Relaxed point defects in TeTiLi2O6 (Pnn2)

Each is one defect in a periodic cell, named by the atoms that it adds and removes. Nearby atoms may have rearranged, and its site needn't be the most stable one. Unless it was free, the lattice is the bulk crystal's, which may come from another functional.

One O vacancy (Li24O71Te12Ti12), relaxed in r2SCAN:
119
Lattice="-4.8961 -5.0679 -8.4211 -4.8961 -5.0679 8.4211 4.8961 20.2716 0" pbc="T T T"
O -3.889 -0.895 -7.123
O -1.043 11.018 -7.141
Ti -4.916 -2.541 -6.895
Ti -0.008 12.665 -6.91
Li -2.461 5.131 -6.135
O -1.284 8.317 -5.664
O -1.265 13.412 -5.67
O -3.659 -3.279 -5.634
O -3.642 1.806 -5.644
Li -4.882 -0.004 -5.096
Li 0.016 10.144 -5.096
Li -0.005 15.181 -5.085
O -6.381 -4.16 -4.269
Te -2.548 2.551 -4.262
Te -2.476 7.605 -4.324
O -1.471 11.049 -4.26
O 1.492 14.264 -4.293
O -3.432 -0.935 -4.21
O -3.513 4.167 -4.173
O -1.501 5.982 -4.216
O -6.375 -1.673 -2.953
O -3.407 -3.434 -2.878
O -3.514 1.611 -2.885
O -1.514 3.409 -2.862
O -3.461 6.733 -2.885
O -1.448 8.497 -2.928
O 1.459 11.771 -2.938
O -1.453 13.554 -2.941
Ti -7.319 -5.064 -2.674
Ti -2.43 -0.001 -2.702
Ti -2.473 5.089 -2.651
Ti -2.433 10.151 -2.685
Li -4.937 -2.533 -2.177
Li 0.013 7.637 -1.958
Li 0.021 12.71 -2.001
Li -4.93 2.489 -1.892
O 1.272 14.316 -1.562
O -6.133 -4.279 -1.497
O -1.177 0.739 -1.456
O -1.178 10.909 -1.452
O -3.661 -0.814 -1.441
O -6.057 0.639 -1.45
O -3.723 4.316 -1.418
O -1.187 5.817 -1.434
O -3.693 9.388 -1.437
O 1.18 9.411 -1.435
Li 2.587 17.833 -1.165
Li -7.271 -2.641 -0.865
Li -2.458 2.549 -0.851
Li 2.401 12.702 -0.913
Li -7.317 -7.515 -0.759
Li -2.442 7.605 -0.832
Te 0.177 15.317 -0.167
Te -4.853 -0.069 -0.12
O -5.896 3.422 -0.053
Te -4.923 5.06 -0.116
Te 0.01 5.06 -0.123
Te -0.001 10.17 -0.109
O 3.916 18.65 -0.05
O -8.803 -8.515 -0.018
O -5.764 -1.766 -0.024
O -3.914 1.578 -0.038
O -0.992 3.452 -0.01
O -3.923 6.672 -0.018
O 1.006 6.676 -0.022
O -0.969 8.532 -0.035
O 0.992 11.786 -0.018
O -0.9 13.747 -0.024
O -3.888 -0.924 1.315
O -5.91 0.835 1.257
O -1.009 0.876 1.281
O -3.935 4.164 1.298
O -0.994 5.953 1.282
O -3.898 9.241 1.29
O 1.008 9.273 1.301
O -1.011 11.053 1.276
O -5.844 -4.067 1.382
O 1.077 14.291 1.378
Ti -4.948 2.502 1.489
Ti 0.004 7.615 1.492
Ti 0.038 12.757 1.495
Ti -5.073 -2.453 1.744
Li -7.307 -5.073 2.204
Li -2.445 5.038 2.218
Li -2.454 -0.024 2.258
Li -2.434 10.125 2.256
Li 2.475 15.181 2.353
O -3.646 -3.297 2.731
O -3.674 1.765 2.742
O -1.302 3.269 2.745
O -3.647 6.824 2.746
O -1.272 8.316 2.719
O 1.235 11.904 2.793
O -1.275 13.449 2.76
O -6.238 -1.656 2.879
Li -4.892 -5.041 3.335
Li 0.029 10.217 3.286
Li -4.835 0.158 3.473
Te -2.464 -2.534 4.068
Te -2.494 2.514 4.063
Te -2.437 7.566 4.052
O -1.453 11.047 4.145
Te -2.433 12.656 4.077
O -6.384 -4.098 4.207
O -3.462 -0.94 4.163
O -3.471 4.133 4.19
O -1.466 5.944 4.16
O 1.446 14.293 4.204
O -1.394 8.445 5.442
O -3.467 -3.434 5.47
O -3.503 1.618 5.456
O -1.432 13.543 5.512
Ti -2.462 5.045 5.724
Ti -2.417 10.062 5.696
Li -4.885 -2.522 6.447
Li 0.058 12.711 6.486
O -3.715 -0.769 6.979
O -1.208 10.876 6.981
Te 0.009 15.205 8.295
